Relaxed structures from a DFT study of these cases:
- tricarbonyl(trimethylenemethane)ruthenium adsorbed on a full inhibitor layer of tris(dimethylamino)(methyl)silane (bound by SiMe(NMe2)3 + H* → SiC5H15N2* + C2H7N; 1.4 per nm²) on amorphous SiO2 with 4.1 OH per nm²
- the reaction O-H* + Ru(tmm)(CO)3 → O-Ru(CO)3(tmm·H)* (Ru(tmm)(CO)3 = tricarbonyl(trimethylenemethane)ruthenium) at a full inhibitor layer of tris(dimethylamino)(methyl)silane (bound by SiMe(NMe2)3 + H* → SiC5H15N2* + C2H7N; 1.4 per nm²) on amorphous SiO2 with 4.1 OH per nm²
- the reaction Ru(tmm)(CO)3 → Ru(tmm)(CO)2* + CO (Ru(tmm)(CO)3 = tricarbonyl(trimethylenemethane)ruthenium) at a full inhibitor layer of tris(dimethylamino)(methyl)silane (bound by SiMe(NMe2)3 + H* → SiC5H15N2* + C2H7N; 1.4 per nm²) on amorphous SiO2 with 4.1 OH per nm²
- the reaction [C5H15N2Si]* + Ru(tmm)(CO)3 → [C5H15N2Si]Ru(tmm)(CO)2* + CO (Ru(tmm)(CO)3 = tricarbonyl(trimethylenemethane)ruthenium) at a full inhibitor layer of tris(dimethylamino)(methyl)silane (bound by SiMe(NMe2)3 + H* → SiC5H15N2* + C2H7N; 1.4 per nm²) on amorphous SiO2 with 4.1 OH per nm²
- tricarbonyl(trimethylenemethane)ruthenium adsorbed on a full inhibitor layer of tris(dimethylamino)(methyl)silane (bound by SiMe(NMe2)3 + H* → SiC5H15N2* + C2H7N; 1.4 per nm²), less one molecule per cell, on amorphous SiO2 with 4.1 OH per nm²
- the reaction O-H* + Ru(tmm)(CO)3 → O-Ru(CO)3(tmm·H)* (Ru(tmm)(CO)3 = tricarbonyl(trimethylenemethane)ruthenium) at a full inhibitor layer of tris(dimethylamino)(methyl)silane (bound by SiMe(NMe2)3 + H* → SiC5H15N2* + C2H7N; 1.4 per nm²), less one molecule per cell, on amorphous SiO2 with 4.1 OH per nm²
- the reaction Ru(tmm)(CO)3 → Ru(tmm)(CO)2* + CO (Ru(tmm)(CO)3 = tricarbonyl(trimethylenemethane)ruthenium) at a full inhibitor layer of tris(dimethylamino)(methyl)silane (bound by SiMe(NMe2)3 + H* → SiC5H15N2* + C2H7N; 1.4 per nm²), less one molecule per cell, on amorphous SiO2 with 4.1 OH per nm²
- the reaction [C5H15N2Si]* + Ru(tmm)(CO)3 → [C5H15N2Si]Ru(tmm)(CO)2* + CO (Ru(tmm)(CO)3 = tricarbonyl(trimethylenemethane)ruthenium) at a full inhibitor layer of tris(dimethylamino)(methyl)silane (bound by SiMe(NMe2)3 + H* → SiC5H15N2* + C2H7N; 1.4 per nm²), less one molecule per cell, on amorphous SiO2 with 4.1 OH per nm²

They can include metastable forms and reference structures, such as a clean host or a free molecule. Learned potentials proposed many of the starting structures, and made any amorphous part.

A slab (C17H46N4O63RuSi31), relaxed in r2SCAN+rVV10 with the first 34 atoms held:
162
Lattice="12.0481 0 0 -0.1842 12.0409 0 0 0 30" pbc="T T F"
H 6.495 8.504 6
H 1.397 2.37 6.221
H 5.891 4.253 6.189
H 11.44 11.547 6.236
O 0.269 11.591 6.618
O 0.771 2.226 6.933
O 8.161 3.645 7.092
H 10.633 4.226 7.212
Si 6.606 3.958 7.436
Si 6.571 8.685 7.449
Si 0.771 0.764 7.654
O 7.192 10.182 7.744
H 2.94 4.14 7.884
Si 9.444 3.98 8.027
O 5.941 2.668 8.148
O 7.549 7.546 8.092
O 5.076 8.57 8.086
O 2.237 0.405 8.21
O 6.488 5.182 8.481
O 9.145 0.083 8.704
O 11.695 0.874 8.784
O 9.067 5.368 8.81
O 3.884 10.753 8.875
O 9.703 2.679 8.951
Si 7.654 6.183 8.968
Si 7.948 10.878 9.001
Si 3.326 0.06 9.346
Si 10.2 1.178 9.301
Si 4.285 9.267 9.312
O 8.806 9.659 9.647
O 2.968 8.441 9.835
O 6.863 11.426 10.101
O 5.329 9.28 10.562
O 2.308 11.819 10.685
Si 3.029 4.288 9.32
O 3.043 5.885 9.435
O 4.471 1.161 9.659
Si 5.366 2.509 9.662
O 4.391 3.742 9.995
O 1.815 3.566 10.116
O 7.343 6.406 10.55
Si 2.853 7.01 10.545
O 6.546 2.613 10.777
O 10.345 1.096 10.903
O 1.392 6.759 11.203
Si 9.173 9.491 11.223
O 11.748 3.268 11.522
O 10.636 10.058 11.523
Si 1.316 3.294 11.634
O 4.127 7.026 11.563
O 9.051 3.19 11.744
O 9.022 7.966 11.699
Si 7.084 11.498 11.715
Si 10.461 2.374 11.901
Si 4.969 8.387 11.91
Si 7.622 2.441 11.974
Si 7.693 7.081 11.974
Si 1.984 0.27 12.131
O 7.959 0.865 12.056
O 8.111 10.329 12.104
O 1.966 1.906 12.202
O 0.295 11.819 12.352
O 6.406 7.946 12.504
O 1.742 4.562 12.581
Si 1.152 6.087 12.664
O 5.819 11.373 12.725
Si 11.375 10.635 12.837
O 4.005 9.227 12.895
O 11.685 6.04 13.244
O 8.052 6.076 13.194
O 2.698 11.563 13.256
O 10.716 1.878 13.405
O 0.152 9.369 13.408
O 7.112 2.83 13.461
O 1.879 7.181 13.637
H 4.261 6.261 13.946
O 10.348 11.305 13.91
Si 3.323 10.238 13.966
H 5.548 5.051 14.111
H 3.855 4.581 14.292
Si 1.062 8.415 14.348
Si 5.894 11.382 14.38
Si 10.28 0.77 14.501
C 4.583 5.374 14.501
H 7.39 9.672 14.612
Si 8.406 6.468 14.734
H 3.016 1.742 14.845
Si 7.363 1.956 14.83
O 8.344 8.102 14.837
O 6.182 0.85 14.941
O 8.739 1.088 14.854
H 1.532 2.706 14.934
Si 11.472 6.152 14.881
O 2.235 9.42 14.872
O 7.144 10.55 14.949
O 4.498 10.766 14.933
O 9.891 6.008 15.175
O 0.014 7.639 15.332
C 2.333 2.259 15.526
H 8.902 8.515 15.509
O 0.276 5.028 15.619
O 7.362 5.735 15.725
O 11.176 0.967 15.809
H 7.382 3.903 15.942
N 4.661 5.622 15.928
H 2.897 3.077 15.998
O 7.337 2.945 16.093
H 0.006 4.207 16.141
H 2.588 5.382 16.223
H 3.118 7.067 16.199
H 6.063 8.495 16.374
N 1.8 1.334 16.513
C 3.401 6.052 16.514
H 3.556 0.186 16.629
Si 6.081 6.048 16.762
Si 0.17 1.4 16.987
H 9.739 2.864 16.977
C 6.159 7.837 17.24
H 6.215 11.076 17.226
C 2.847 0.693 17.29
N 11.811 3.079 17.346
O 9.451 9.545 17.301
H 8.156 0.756 17.5
H 4.698 3.734 17.598
H 10.224 4.447 17.591
H 3.469 6.048 17.606
C 10.411 3.37 17.669
H 7.085 8.104 17.749
H 3.42 1.423 17.885
H 5.34 8.064 17.926
H 2.246 11.992 17.97
H 1.696 3.48 18.089
N 6.202 5.073 18.155
C 8.86 10.005 18.173
H -0.115 11.298 18.215
C 0.656 3.695 18.336
H 0.524 4.781 18.327
C 6.004 11.166 18.283
C 11.895 0.302 18.441
H 6.068 2.982 18.418
C 5.428 3.871 18.396
C 7.916 0.784 18.555
H 5.124 10.647 18.643
H 10.832 0.36 18.69
H 10.16 3.061 18.693
H 7.817 6.179 18.926
C 6.658 0.267 18.997
H 8.371 1.586 19.124
C 7.238 5.279 19.145
H 7.937 4.43 19.168
H 0.415 0.587 19.329
H 0.452 3.334 19.353
H 4.898 3.938 19.357
Ru 7.827 10.825 19.548
H 6.817 5.394 20.152
C 6.504 0.201 20.418
C 7.191 9.234 20.403
C 9.247 11.202 20.777
H 5.441 11.756 20.825
O 6.766 8.293 20.898
H 6.939 0.985 21.026
O 10.082 11.461 21.515

A slab (C17H46N4O63RuSi31), relaxed in r2SCAN+rVV10 with the first 34 atoms held:
162
Lattice="12.0481 0 0 -0.1842 12.0409 0 0 0 30" pbc="T T F"
H 6.495 8.504 6
H 1.397 2.37 6.221
H 5.891 4.253 6.189
H 11.44 11.547 6.236
O 0.269 11.591 6.618
O 0.771 2.226 6.933
O 8.161 3.645 7.092
H 10.633 4.226 7.212
Si 6.606 3.958 7.436
Si 6.571 8.685 7.449
Si 0.771 0.764 7.654
O 7.192 10.182 7.744
H 2.94 4.14 7.884
Si 9.444 3.98 8.027
O 5.941 2.668 8.148
O 7.549 7.546 8.092
O 5.076 8.57 8.086
O 2.237 0.405 8.21
O 6.488 5.182 8.481
O 9.145 0.083 8.704
O 11.695 0.874 8.784
O 9.067 5.368 8.81
O 3.884 10.753 8.875
O 9.703 2.679 8.951
Si 7.654 6.183 8.968
Si 7.948 10.878 9.001
Si 3.326 0.06 9.346
Si 10.2 1.178 9.301
Si 4.285 9.267 9.312
O 8.806 9.659 9.647
O 2.968 8.441 9.835
O 6.863 11.426 10.101
O 5.329 9.28 10.562
O 2.308 11.819 10.685
Si 3.019 4.292 9.323
O 3.03 5.889 9.445
O 4.47 1.163 9.66
Si 5.361 2.513 9.66
O 4.383 3.744 9.993
O 1.808 3.573 10.128
O 7.338 6.394 10.549
Si 2.856 7.013 10.559
O 6.537 2.623 10.777
O 10.354 1.103 10.906
O 1.407 6.761 11.244
Si 9.186 9.495 11.221
O 10.649 10.061 11.535
O 11.762 3.266 11.567
O 4.137 7.022 11.571
O 9.034 7.963 11.645
O 9.051 3.2 11.706
Si 1.332 3.298 11.654
Si 7.091 11.499 11.708
Si 10.455 2.386 11.902
Si 4.985 8.382 11.91
Si 7.624 2.459 11.964
Si 7.717 7.075 11.965
Si 1.988 0.267 12.134
O 7.945 0.876 12.056
O 8.132 10.346 12.105
O 1.981 1.903 12.205
O 0.299 11.822 12.392
O 6.423 7.941 12.499
O 1.779 4.558 12.604
Si 1.192 6.086 12.709
O 5.818 11.352 12.704
O 4.018 9.219 12.898
Si 11.374 10.629 12.86
O 8.11 6.101 13.191
O 2.718 11.558 13.245
O 11.739 6.024 13.316
O 10.643 1.899 13.424
O 0.158 9.368 13.434
O 7.148 2.869 13.455
O 1.925 7.187 13.672
O 10.326 11.317 13.914
Si 3.328 10.231 13.959
H 5.408 4.983 14.246
Si 1.084 8.419 14.372
Si 5.853 11.424 14.35
Si 10.22 0.777 14.499
O 8.69 8.288 14.633
H 7.945 8.909 14.631
H 4.61 3.49 14.747
Si 8.495 6.684 14.683
O 6.086 0.92 14.819
O 8.644 1.005 14.834
Si 7.322 1.982 14.823
H 1.267 2.183 14.79
H 3.759 5.033 14.926
Si 11.493 6.176 14.949
O 2.248 9.438 14.883
O 4.503 10.762 14.929
H 2.892 1.511 14.967
C 4.742 4.548 14.994
O 7.077 10.534 14.957
H 7.901 11.024 15.067
O 9.907 6.074 15.188
H 4.688 7.586 15.175
O 0.073 7.648 15.383
C 2.071 1.993 15.505
O 0.278 5.069 15.749
O 7.359 6.209 15.703
O 11.023 0.978 15.855
H 2.421 2.969 15.863
O 7.311 2.912 16.117
H 6.6 3.642 16.206
H -0.016 4.225 16.182
C 4.937 7.65 16.239
N 5.329 4.689 16.334
H 5.404 8.623 16.406
N 1.6 1.129 16.577
Si 6.06 6.248 16.677
H 3.172 12.036 16.741
H 3.992 7.627 16.787
H 9.663 2.96 17.014
Si -0.011 1.308 17.084
H 4.352 3.046 17.204
H 3.454 4.566 17.345
H 5.537 11.261 17.308
C 2.653 0.539 17.379
C 4.46 4.124 17.363
H 5.911 1.043 17.465
N 11.733 2.995 17.455
C 10.353 3.397 17.736
H 10.265 4.486 17.666
C 6.154 0.058 17.84
H 3.229 1.286 17.943
H 7.976 4.806 17.987
H 2.053 11.872 18.097
H 1.621 3.225 18.254
N 6.546 6.307 18.306
H 11.706 11.182 18.255
H 4.892 4.282 18.351
H 0.58 4.648 18.407
C 11.639 0.177 18.494
C 0.6 3.555 18.454
C 7.213 11.916 18.523
H 7.011 9.757 18.588
H 10.564 0.217 18.687
H 10.035 3.101 18.746
C 7.514 5.353 18.81
H 5.137 7.735 18.925
H 7.587 1.984 18.973
C 7.395 10.625 19.11
C 7.798 0.984 19.333
H 0.11 0.448 19.416
H 8.31 5.859 19.371
C 5.845 7.024 19.35
H 0.331 3.253 19.476
H 7.047 4.62 19.487
H 8.256 10.457 19.747
H 8.658 0.876 19.983
H 5.285 6.343 20.009
H 6.548 7.583 19.98
O 3.558 9.839 19.952
C 4.395 10.617 20.025
Ru 5.803 11.907 20.055
C 4.889 1.402 20.334
O 4.253 2.347 20.463
C 6.348 11.663 21.877
O 6.711 11.515 22.952

A slab (C17H46N4O63RuSi31), relaxed in r2SCAN+rVV10 with the first 34 atoms held:
162
Lattice="12.0481 0 0 -0.1842 12.0409 0 0 0 30" pbc="T T F"
H 6.495 8.504 6
H 1.397 2.37 6.221
H 5.891 4.253 6.189
H 11.44 11.547 6.236
O 0.269 11.591 6.618
O 0.771 2.226 6.933
O 8.161 3.645 7.092
H 10.633 4.226 7.212
Si 6.606 3.958 7.436
Si 6.571 8.685 7.449
Si 0.771 0.764 7.654
O 7.192 10.182 7.744
H 2.94 4.14 7.884
Si 9.444 3.98 8.027
O 5.941 2.668 8.148
O 7.549 7.546 8.092
O 5.076 8.57 8.086
O 2.237 0.405 8.21
O 6.488 5.182 8.481
O 9.145 0.083 8.704
O 11.695 0.874 8.784
O 9.067 5.368 8.81
O 3.884 10.753 8.875
O 9.703 2.679 8.951
Si 7.654 6.183 8.968
Si 7.948 10.878 9.001
Si 3.326 0.06 9.346
Si 10.2 1.178 9.301
Si 4.285 9.267 9.312
O 8.806 9.659 9.647
O 2.968 8.441 9.835
O 6.863 11.426 10.101
O 5.329 9.28 10.562
O 2.308 11.819 10.685
Si 3.019 4.292 9.323
O 3.03 5.889 9.443
O 4.47 1.163 9.66
Si 5.36 2.513 9.66
O 4.383 3.744 9.992
O 1.807 3.573 10.127
O 7.338 6.395 10.548
Si 2.857 7.013 10.558
O 6.537 2.623 10.777
O 10.354 1.104 10.906
O 1.408 6.761 11.243
Si 9.186 9.496 11.221
O 10.649 10.063 11.536
O 11.762 3.266 11.568
O 4.138 7.021 11.569
O 9.034 7.964 11.647
O 9.051 3.2 11.708
Si 1.332 3.298 11.653
Si 7.091 11.499 11.708
Si 10.455 2.386 11.902
Si 4.986 8.38 11.909
Si 7.623 2.459 11.965
Si 7.718 7.075 11.965
Si 1.988 0.266 12.134
O 7.943 0.877 12.056
O 8.132 10.347 12.105
O 1.981 1.902 12.204
O 0.3 11.823 12.393
O 6.424 7.941 12.499
O 1.781 4.557 12.603
Si 1.193 6.085 12.708
O 5.818 11.35 12.703
O 4.017 9.217 12.897
Si 11.373 10.63 12.862
O 8.113 6.098 13.187
O 2.719 11.557 13.245
O 11.74 6.023 13.313
O 10.644 1.9 13.425
O 0.156 9.368 13.436
O 7.145 2.87 13.455
O 1.925 7.187 13.671
O 10.324 11.319 13.914
Si 3.328 10.229 13.958
H 5.412 4.984 14.265
Si 5.852 11.421 14.349
Si 1.083 8.418 14.371
Si 10.217 0.778 14.5
O 8.684 8.277 14.644
H 7.937 8.896 14.635
Si 8.496 6.672 14.683
O 6.083 0.917 14.817
O 8.642 1.009 14.833
Si 7.317 1.982 14.822
H 1.255 2.217 14.8
H 4.598 3.499 14.766
H 2.878 1.53 14.947
H 3.761 5.051 14.938
Si 11.496 6.173 14.947
O 2.248 9.437 14.883
O 4.504 10.757 14.928
C 4.739 4.558 15.011
O 7.078 10.531 14.955
H 7.906 11.017 15.055
O 9.911 6.066 15.186
H 4.701 7.603 15.223
O 0.073 7.646 15.381
C 2.066 2.009 15.503
O 0.284 5.067 15.745
O 7.362 6.181 15.697
O 11.017 0.98 15.858
H 2.426 2.975 15.874
O 7.301 2.909 16.119
H 6.59 3.636 16.214
H -0.01 4.224 16.18
C 4.989 7.674 16.276
N 5.321 4.696 16.353
H 5.499 8.631 16.408
N 1.599 1.129 16.564
H 3.364 0.005 16.704
Si 6.081 6.241 16.694
H 4.065 7.696 16.858
H 9.67 2.963 17.021
Si -0.009 1.308 17.081
H 4.334 3.067 17.24
H 3.435 4.59 17.343
H 5.541 11.205 17.345
C 2.657 0.531 17.354
H 5.852 0.996 17.426
C 4.441 4.148 17.381
N 11.74 2.995 17.455
C 10.363 3.403 17.738
H 10.277 4.492 17.662
C 6.138 0.037 17.837
H 3.229 1.271 17.932
H 7.923 4.696 17.985
H 2.064 11.846 18.058
H 11.697 11.176 18.243
H 1.631 3.213 18.252
N 6.585 6.277 18.317
H 4.861 4.324 18.371
H 0.601 4.644 18.401
C 11.648 0.173 18.491
C 0.612 3.551 18.451
C 7.217 11.965 18.499
H 10.578 0.227 18.702
H 7.088 9.807 18.653
H 10.046 3.114 18.751
C 7.512 5.277 18.812
H 7.531 2.055 18.855
H 5.288 7.801 18.951
C 7.454 10.707 19.133
C 7.78 1.079 19.254
H 8.348 5.745 19.346
H 0.138 0.434 19.405
C 5.959 7.051 19.368
H 0.343 3.254 19.475
H 7.022 4.58 19.509
H 8.333 10.591 19.756
H 8.656 1.026 19.889
H 6.714 7.572 19.971
H 5.374 6.417 20.05
O 3.666 9.83 20.107
C 4.478 10.638 20.125
Ru 5.841 11.976 20.061
C 4.883 1.444 20.305
O 4.217 2.37 20.414
C 6.437 11.828 21.878
O 6.827 11.735 22.949

A slab (C10H40N4O60Si31), relaxed in r2SCAN+rVV10 with the first 34 atoms held:
145
Lattice="12.0481 0 0 -0.1842 12.0409 0 0 0 27.5" pbc="T T F"
H 6.495 8.504 6
H 1.397 2.37 6.221
H 5.891 4.253 6.189
H 11.44 11.547 6.235
O 0.269 11.591 6.618
O 0.771 2.226 6.933
O 8.161 3.645 7.092
H 10.633 4.226 7.212
Si 6.606 3.958 7.436
Si 6.571 8.685 7.449
Si 0.771 0.764 7.654
O 7.192 10.182 7.743
H 2.94 4.14 7.884
Si 9.444 3.98 8.027
O 5.941 2.668 8.148
O 7.549 7.546 8.092
O 5.076 8.57 8.086
O 2.237 0.405 8.21
O 6.488 5.182 8.481
O 9.145 0.083 8.704
O 11.695 0.874 8.784
O 9.067 5.368 8.81
O 3.884 10.753 8.875
O 9.703 2.679 8.951
Si 7.654 6.183 8.968
Si 7.948 10.878 9
Si 3.326 0.06 9.347
Si 10.2 1.178 9.301
Si 4.285 9.267 9.312
O 8.806 9.659 9.647
O 2.968 8.441 9.835
O 6.863 11.426 10.101
O 5.329 9.28 10.562
O 2.308 11.819 10.685
Si 3.024 4.292 9.322
O 3.042 5.889 9.437
O 4.471 1.161 9.659
Si 5.363 2.51 9.661
O 4.385 3.741 9.995
O 1.808 3.582 10.126
O 7.339 6.399 10.547
Si 2.857 7.011 10.551
O 6.54 2.611 10.777
O 10.354 1.105 10.907
O 1.402 6.76 11.222
Si 9.173 9.498 11.227
O 11.76 3.263 11.559
O 4.134 7.018 11.569
O 10.622 10.092 11.553
O 9.048 3.195 11.718
Si 1.329 3.301 11.651
O 9.032 7.965 11.661
Si 7.08 11.499 11.71
Si 10.455 2.385 11.906
Si 4.982 8.377 11.906
Si 7.623 2.446 11.968
Si 7.714 7.073 11.967
Si 1.99 0.272 12.131
O 7.955 0.865 12.056
O 8.106 10.333 12.11
O 1.991 1.91 12.198
O 0.296 11.841 12.389
O 6.418 7.936 12.499
O 1.76 4.566 12.601
Si 1.17 6.093 12.687
O 5.807 11.372 12.709
O 4.015 9.216 12.891
Si 11.365 10.656 12.869
O 8.088 6.079 13.182
O 2.717 11.551 13.237
O 11.708 6.053 13.274
O 10.654 1.912 13.432
O 0.149 9.389 13.425
O 7.131 2.842 13.455
O 1.903 7.192 13.653
Si 3.327 10.226 13.953
O 10.345 11.346 13.954
H 5.491 4.951 14.087
Si 1.067 8.424 14.353
Si 5.846 11.412 14.359
Si 10.235 0.812 14.532
H 4.578 3.495 14.482
H 1.501 1.197 14.632
H 3.788 5.073 14.604
Si 8.447 6.631 14.692
O 8.594 8.24 14.682
H 7.835 8.844 14.676
Si 7.31 1.974 14.836
C 4.735 4.542 14.758
O 6.091 0.896 14.861
O 8.658 1.034 14.859
Si 11.467 6.188 14.91
O 2.238 9.433 14.87
O 7.07 10.51 14.944
O 4.496 10.749 14.931
H 7.935 10.936 14.937
H 4.748 7.566 15.008
H 2.981 1.935 15.247
H 1.482 2.876 15.2
O 9.887 6.067 15.172
C 1.898 1.884 15.389
O 0.042 7.661 15.355
O 0.262 5.063 15.67
O 7.331 6.087 15.702
O 11.046 1.03 15.889
O 7.263 2.928 16.11
C 4.929 7.613 16.085
H 6.496 3.599 16.157
H 11.977 4.285 16.21
N 5.186 4.64 16.154
H 5.415 8.568 16.296
H 2.033 11.435 16.519
Si 5.957 6.159 16.577
H 3.949 7.616 16.568
N 1.587 1.43 16.739
H 9.562 3.041 16.832
H 4.06 3.036 16.93
H 3.187 4.573 16.891
H 3.459 0.535 17.043
C 2.397 0.285 17.136
Si 11.977 1.509 17.147
C 4.17 4.115 17.068
N 11.587 3.19 17.438
H 10.023 4.597 17.513
C 10.166 3.516 17.602
H 7.616 4.538 18.037
H 4.466 4.301 18.101
H 2.203 0.021 18.176
N 6.311 6.169 18.239
H 1.385 3.553 18.377
H 0.246 4.91 18.423
H 11.55 11.424 18.378
C 0.336 3.822 18.497
C 11.574 0.44 18.604
H 9.785 3.205 18.585
H 5.07 7.782 18.743
C 7.177 5.16 18.817
H 10.522 0.563 18.873
C 5.683 7.02 19.223
H 7.995 5.623 19.384
H 0.127 0.694 19.479
H 0 3.519 19.497
H 6.627 4.501 19.504
H 6.436 7.531 19.836
H 5.039 6.445 19.905

A slab (C17H46N4O63RuSi31), relaxed in r2SCAN+rVV10 with the first 34 atoms held:
162
Lattice="12.0481 0 0 -0.1842 12.0409 0 0 0 30" pbc="T T F"
H 6.495 8.504 6
H 1.397 2.37 6.221
H 5.891 4.253 6.189
H 11.44 11.547 6.235
O 0.269 11.591 6.618
O 0.771 2.226 6.933
O 8.161 3.645 7.092
H 10.633 4.226 7.212
Si 6.606 3.958 7.436
Si 6.571 8.685 7.449
Si 0.771 0.764 7.654
O 7.192 10.182 7.744
H 2.94 4.14 7.884
Si 9.444 3.98 8.027
O 5.941 2.668 8.148
O 7.549 7.546 8.092
O 5.076 8.57 8.086
O 2.237 0.405 8.21
O 6.488 5.182 8.481
O 9.145 0.083 8.704
O 11.695 0.874 8.784
O 9.067 5.368 8.81
O 3.884 10.753 8.875
O 9.703 2.679 8.951
Si 7.654 6.183 8.968
Si 7.948 10.878 9.001
Si 3.326 0.06 9.346
Si 10.2 1.178 9.301
Si 4.285 9.267 9.312
O 8.806 9.659 9.647
O 2.968 8.441 9.835
O 6.863 11.426 10.101
O 5.329 9.28 10.562
O 2.308 11.819 10.685
Si 3.019 4.307 9.318
O 3.066 5.902 9.447
O 4.473 1.157 9.661
Si 5.356 2.512 9.657
O 4.365 3.73 9.996
O 1.777 3.632 10.109
O 7.329 6.415 10.539
Si 2.853 7.019 10.561
O 6.532 2.636 10.769
O 10.339 1.1 10.91
O 1.384 6.772 11.205
Si 9.219 9.481 11.205
O 11.735 3.269 11.535
O 10.684 10.064 11.481
Si 1.3 3.33 11.626
O 4.109 7.041 11.603
O 9.037 3.188 11.726
O 9.043 7.956 11.661
Si 7.114 11.459 11.739
Si 10.444 2.381 11.909
Si 4.965 8.406 11.915
O 7.913 0.867 12.044
Si 7.606 2.446 11.961
Si 7.698 7.094 11.957
Si 1.984 0.314 12.108
O 8.21 10.354 12.099
O 1.995 1.949 12.152
O 0.286 11.889 12.324
O 6.405 7.959 12.482
O 1.702 4.588 12.599
Si 1.124 6.119 12.67
Si 11.386 10.681 12.795
O 3.985 9.273 12.863
O 5.976 11.197 12.874
O 8.042 6.066 13.158
O 11.652 6.108 13.239
O 2.686 11.608 13.238
O 10.675 1.924 13.439
O 7.111 2.84 13.447
O 0.177 9.427 13.368
O 1.869 7.199 13.646
H 5.391 4.737 13.885
Si 3.306 10.278 13.934
O 10.375 11.364 13.88
H 4.583 3.234 14.32
Si 1.057 8.46 14.32
H 3.678 4.755 14.382
Si 10.23 0.797 14.509
H 1.246 1.328 14.469
H 4.588 7.031 14.476
Si 5.918 11.321 14.533
C 4.658 4.297 14.563
O 8.317 8.24 14.613
Si 8.334 6.638 14.668
O 8.669 1.046 14.826
Si 7.314 1.95 14.809
O 2.224 9.458 14.848
O 6.098 0.874 14.859
H 2.809 2.014 14.916
Si 11.399 6.266 14.869
H 7.674 8.926 14.885
O 4.428 10.806 14.945
H 1.345 3 15.045
C 1.749 1.994 15.179
O 9.819 6.194 15.154
O -0.003 7.73 15.315
C 4.782 7.348 15.503
H 5.305 8.306 15.463
O 6.945 10.497 15.45
O 0.184 5.145 15.645
H 9.234 10.329 15.628
O 7.287 5.989 15.702
O 11.013 0.98 15.907
N 5.08 4.473 15.961
H 3.806 7.505 15.961
O 7.289 2.907 16.09
H 6.482 3.517 16.115
H 11.905 4.344 16.151
Si 5.779 6.033 16.325
H 9.968 8.888 16.306
H 1.836 11.493 16.293
H 3.404 0.518 16.514
C 9.71 9.92 16.517
N 1.579 1.538 16.554
H 3.866 2.918 16.696
H 3.09 4.503 16.733
H 10.619 10.493 16.701
C 2.372 0.345 16.829
H 9.525 3.026 16.755
C 4.047 3.979 16.874
Si 12 1.566 17.076
N 11.545 3.23 17.36
H 9.945 4.589 17.442
C 4.799 9.814 17.418
C 10.117 3.511 17.527
C 6.015 0.351 17.622
H 8.109 8.022 17.557
O 3.717 9.493 17.582
Ru 6.554 10.615 17.586
H 9.224 0.121 17.692
C 8.817 10.04 17.702
H 2.374 0.119 17.896
O 5.595 1.362 17.939
H 4.372 4.094 17.908
H 7.785 5.211 18.041
N 5.947 6.216 18.016
C 8.046 8.939 18.132
C 8.587 11.335 18.226
H 1.338 3.638 18.294
H 0.169 4.967 18.34
H 4.041 7.052 18.305
C 0.283 3.882 18.416
H 9.743 3.186 18.509
H 11.699 11.552 18.496
C 11.844 0.591 18.65
C 7.005 5.53 18.732
C 4.88 6.665 18.883
H 10.912 0.822 19.168
H 7.804 8.794 19.179
H 0.615 0.861 19.32
H 6.632 4.639 19.258
H 8.46 11.497 19.291
H -0.044 3.57 19.417
C 6.215 10.572 19.403
H 4.502 5.849 19.516
H 7.459 6.191 19.483
H 5.225 7.464 19.555
O 5.974 10.542 20.523
